Relaxed crystal structures

V4InAlC2 (P-6m2), relaxed in r2SCAN:
{"group": "P-6m2", "cell": {"a": 2.95, "c": 13.325}, "sites": [["V", "2g", 0, 0, 0.339], ["V", "2h", "1/3", "2/3", 0.1765], ["In", "1a", 0, 0, 0], ["Al", "1d", "1/3", "2/3", 0.5], ["C", "2i", "2/3", "1/3", 0.2568]]}

ScTa3C4 (Pm-3m), relaxed in LDA:
{"group": "Pm-3m", "cell": {"a": 4.428}, "sites": [["Sc", "1a", 0, 0, 0], ["Ta", "3c", 0, 0.5, 0.5], ["C", "1b", 0.5, 0.5, 0.5], ["C", "3d", 0.5, 0, 0]]}

TiCrAlC (P-6m2), relaxed in r2SCAN:
{"group": "P-6m2", "cell": {"a": 2.956, "c": 13.281}, "sites": [["Cr", "2g", 0, 0, 0.341], ["Ti", "2h", "1/3", "2/3", 0.1719], ["Al", "1a", 0, 0, 0], ["Al", "1d", "1/3", "2/3", 0.5], ["C", "2i", "2/3", "1/3", 0.2621]]}

Lu2Cr4Al3C3 (C2/m), relaxed in r2SCAN:
{"group": "C2/m", "cell": {"a": 5.287, "b": 9.204, "c": 6.744, "beta": 105.1}, "sites": [["Lu", "4i", 0.0806, 0, 0.2661], ["Cr", "8j", 0.1253, 0.3389, 0.3558], ["Al", "2b", 0, 0.5, 0], ["Al", "4e", 0.25, 0.25, 0], ["C", "2d", 0, 0.5, 0.5], ["C", "4h", 0, 0.1777, 0.5]]}

Sc2Cr4Al3C3 (C2/m), relaxed in r2SCAN:
{"group": "C2/m", "cell": {"a": 5.229, "b": 9.091, "c": 6.669, "beta": 105.45}, "sites": [["Sc", "4i", 0.0838, 0, 0.2773], ["Cr", "8j", 0.1222, 0.3388, 0.3505], ["Al", "2b", 0, 0.5, 0], ["Al", "4e", 0.25, 0.25, 0], ["C", "2d", 0, 0.5, 0.5], ["C", "4h", 0, 0.1743, 0.5]]}

Sc2Cr4Al3C3 (C2/m), no spin, relaxed in r2SCAN:
{"group": "C2/m", "cell": {"a": 5.173, "b": 9.047, "c": 6.608, "beta": 105.38}, "sites": [["Sc", "4i", 0.078, 0, 0.2709], ["Cr", "8j", 0.1242, 0.3401, 0.3556], ["Al", "2b", 0, 0.5, 0], ["Al", "4e", 0.25, 0.25, 0], ["C", "2d", 0, 0.5, 0.5], ["C", "4h", 0, 0.1751, 0.5]]}

Ti4C3S (P3m1), no spin, relaxed in r2SCAN:
{"group": "P3m1", "cell": {"a": 3.123, "c": 10.69}, "sites": [["S", "1b", "1/3", "2/3", 0], ["Ti", "1a", 0, 0, 0.162], ["C", "1c", "2/3", "1/3", 0.2617], ["Ti", "1b", "1/3", "2/3", 0.3853], ["C", "1a", 0, 0, 0.496], ["Ti", "1c", "2/3", "1/3", 0.6091], ["C", "1b", "1/3", "2/3", 0.7297], ["Ti", "1a", 0, 0, 0.8336]]}

Y2Cr4Al3C3 (C2/m), relaxed in r2SCAN:
{"group": "C2/m", "cell": {"a": 5.366, "b": 9.322, "c": 6.856, "beta": 105.07}, "sites": [["Y", "4i", 0.0802, 0, 0.2657], ["Cr", "8j", 0.1244, 0.3396, 0.3552], ["Al", "2b", 0, 0.5, 0], ["Al", "4e", 0.25, 0.25, 0], ["C", "2d", 0, 0.5, 0.5], ["C", "4h", 0, 0.1804, 0.5]]}

Ce2Cr4Al3C3 (C2/m), relaxed in r2SCAN:
{"group": "C2/m", "cell": {"a": 5.421, "b": 9.402, "c": 6.97, "beta": 104.75}, "sites": [["Ce", "4i", 0.0815, 0, 0.2617], ["Cr", "8j", 0.1234, 0.3381, 0.3545], ["Al", "2b", 0, 0.5, 0], ["Al", "4e", 0.25, 0.25, 0], ["C", "2d", 0, 0.5, 0.5], ["C", "4h", 0, 0.1783, 0.5]]}
